Relaxed structures: Fm-3m Pt(111) on C2/m Ca3V2O8(201)

8 cells of Pt(111) on 1 of Ca3V2O8(201), with [10-1] along [010]; the film is strained by +4.7% and −1.5% in the plane and −1.9% along its normal. The learned potential PET-MAD placed the film on the substrate, for up to three pairs of terminations. DFT then relaxed up to 6 Å on each side of the interface, with the rest of the substrate held and the rest of the film rigid, and the same atoms of each slab alone.

The interface (Ca21O56Pt48V14), relaxed in r2SCAN+rVV10:
139
Lattice="5.4834 0 0 -2.7417 10.0937 0 0 0 48" pbc="T T F"
O 1.94 3.284 7.435
O 1.135 0.062 7.862
O 3.907 0.776 7.965
O 2.219 5.934 8.199
Ca 0.17 2.144 8.589
V 2.56 4.272 8.598
Ca 2.628 8.29 8.639
V -0.101 10.031 8.639
O 0.281 8.316 8.68
O 4.274 4.083 8.928
Ca 0.003 6.088 8.953
O 1.583 3.78 9.964
O 2.356 0.518 10.239
O -1.615 6.99 10.411
O 2.311 9.325 10.569
O 1.095 6.499 10.919
O -0.313 2.043 11.008
Ca 2.721 2.33 11.627
V 2.694 6.455 11.562
Ca -0.032 8.606 11.618
V 5.31 0.447 11.696
Ca -0.019 4.305 11.716
O 3.056 4.853 12.062
O 1.201 0.186 12.689
O 3.945 0.304 12.697
O 2.742 7.476 12.899
O 0 5.777 13.355
O 1.403 2.967 13.607
O 4.081 2.967 13.607
O 0 8.457 14.105
Ca 2.742 0.707 14.555
V 0 2.7 14.554
Ca 2.742 4.768 14.612
V 0 6.837 14.669
Ca 2.742 8.829 14.669
O 0 1.079 15.118
O -1.403 6.57 15.617
O 1.403 6.57 15.617
O 0 3.76 15.869
O 2.742 2.061 16.325
O -1.403 9.345 16.576
O 1.403 9.345 16.576
O 2.742 4.742 17.075
Ca 2.742 7.085 17.524
V 0 9.078 17.524
Ca 0 1.053 17.581
V 2.742 3.122 17.639
Ca 0 5.114 17.638
O 0 7.457 18.087
O 1.339 2.854 18.587
O 4.144 2.854 18.587
O 2.742 0.044 18.838
O 2.742 8.439 19.294
O -1.339 5.63 19.545
O 1.339 5.63 19.545
O 0 1.026 20.044
Ca 0 3.37 20.493
V 2.742 5.362 20.493
Ca 2.742 1.399 20.607
Ca 0 7.431 20.55
V 2.742 9.5 20.608
O 2.742 3.742 21.057
O -1.339 9.232 21.556
O 1.339 9.232 21.556
O 2.742 6.423 21.807
O 0 4.724 22.263
O 1.277 1.855 22.515
O 3.976 1.907 22.496
O 0.276 7.328 23.061
Ca -0.006 9.854 23.399
V -0.137 1.636 23.468
Ca 2.657 7.795 23.546
Ca 2.604 3.657 23.563
V -0.089 5.745 23.605
O 5.151 0.038 24.098
O 3.808 5.694 24.282
O -0.181 2.743 24.724
O 1.096 5.252 24.763
O 2.471 1.358 25.039
O -1.08 8.538 25.042
O 1.636 8.062 25.86
O 2.989 3.784 26.191
V -0.05 8.022 26.305
Ca -2.534 10.049 26.447
V 2.706 2.118 26.52
Ca 2.668 6.048 26.469
Ca -0.112 3.971 26.588
O -0.537 6.458 26.76
O 4.098 1.496 27.312
O 1.171 1.968 27.324
O -0.47 9.27 27.422
Pt 3.911 1.777 29.4
Pt 1.158 1.885 29.421
Pt 2.505 4.363 29.405
Pt 1.151 6.724 29.417
Pt -0.239 9.172 29.448
Pt -0.243 4.345 29.483
Pt -1.614 6.718 29.479
Pt 2.494 9.158 29.506
Pt 1.137 0.114 31.627
Pt 3.872 0.09 31.642
Pt 2.542 2.617 31.648
Pt -0.212 2.599 31.679
Pt 1.145 5.134 31.743
Pt 2.508 7.615 31.75
Pt -0.231 7.671 31.712
Pt 3.881 5.123 31.759
Pt -0.233 0.96 33.88
Pt 2.507 0.972 33.865
Pt 1.152 3.468 33.89
Pt 3.893 3.462 33.893
Pt -0.224 6.041 33.918
Pt 2.516 6.022 33.933
Pt -1.602 8.582 33.897
Pt 1.137 8.573 33.894
Pt 1.149 1.855 36.086
Pt 3.891 1.855 36.086
Pt -0.222 4.378 36.086
Pt 2.52 4.378 36.086
Pt -1.593 6.901 36.086
Pt 1.149 6.901 36.086
Pt -0.222 9.425 36.086
Pt 2.52 9.425 36.086
Pt 1.15 0.195 38.285
Pt 3.892 0.195 38.285
Pt -0.221 2.719 38.285
Pt 2.521 2.719 38.285
Pt 1.15 5.242 38.285
Pt 3.892 5.242 38.285
Pt -0.221 7.766 38.285
Pt 2.521 7.766 38.285
Pt -0.219 1.054 40.526
Pt 2.523 1.054 40.526
Pt 1.152 3.577 40.526
Pt 3.894 3.577 40.526
Pt -0.219 6.101 40.526
Pt 2.523 6.101 40.526
Pt -1.589 8.624 40.526
Pt 1.152 8.624 40.526

The strained slab of Fm-3m Pt(111) alone (Pt48), relaxed in r2SCAN+rVV10:
48
Lattice="5.4834 0 0 -2.7417 10.0937 0 0 0 25.6" pbc="T T F"
Pt 1.13 1.66 7.292
Pt 3.872 1.661 7.292
Pt -0.24 4.184 7.291
Pt 2.502 4.183 7.291
Pt -1.611 6.705 7.291
Pt 1.131 6.705 7.291
Pt -0.241 9.229 7.292
Pt 2.501 9.23 7.292
Pt 1.121 0.039 9.524
Pt 3.862 0.039 9.524
Pt -0.25 2.563 9.525
Pt 2.491 2.563 9.525
Pt 1.121 5.085 9.525
Pt 3.862 5.085 9.525
Pt -0.25 7.609 9.524
Pt 2.492 7.609 9.524
Pt 2.484 0.934 11.713
Pt 5.226 0.934 11.713
Pt 1.113 3.457 11.714
Pt 3.855 3.458 11.714
Pt -0.258 5.981 11.714
Pt 2.484 5.981 11.714
Pt -1.628 8.505 11.713
Pt 1.113 8.505 11.713
Pt 1.112 1.805 13.9
Pt 3.854 1.805 13.9
Pt -0.259 4.328 13.9
Pt 2.483 4.328 13.9
Pt -1.629 6.852 13.9
Pt 1.112 6.852 13.9
Pt -0.258 9.375 13.9
Pt 2.483 9.375 13.9
Pt 1.114 0.146 16.1
Pt 3.855 0.146 16.1
Pt -0.257 2.669 16.1
Pt 2.484 2.669 16.1
Pt 1.114 5.193 16.1
Pt 3.855 5.193 16.1
Pt -0.257 7.716 16.1
Pt 2.484 7.716 16.1
Pt -0.255 1.004 18.341
Pt 2.486 1.004 18.341
Pt 1.116 3.528 18.341
Pt 3.857 3.528 18.341
Pt -0.255 6.051 18.341
Pt 2.486 6.051 18.341
Pt -1.626 8.575 18.341
Pt 1.116 8.575 18.341
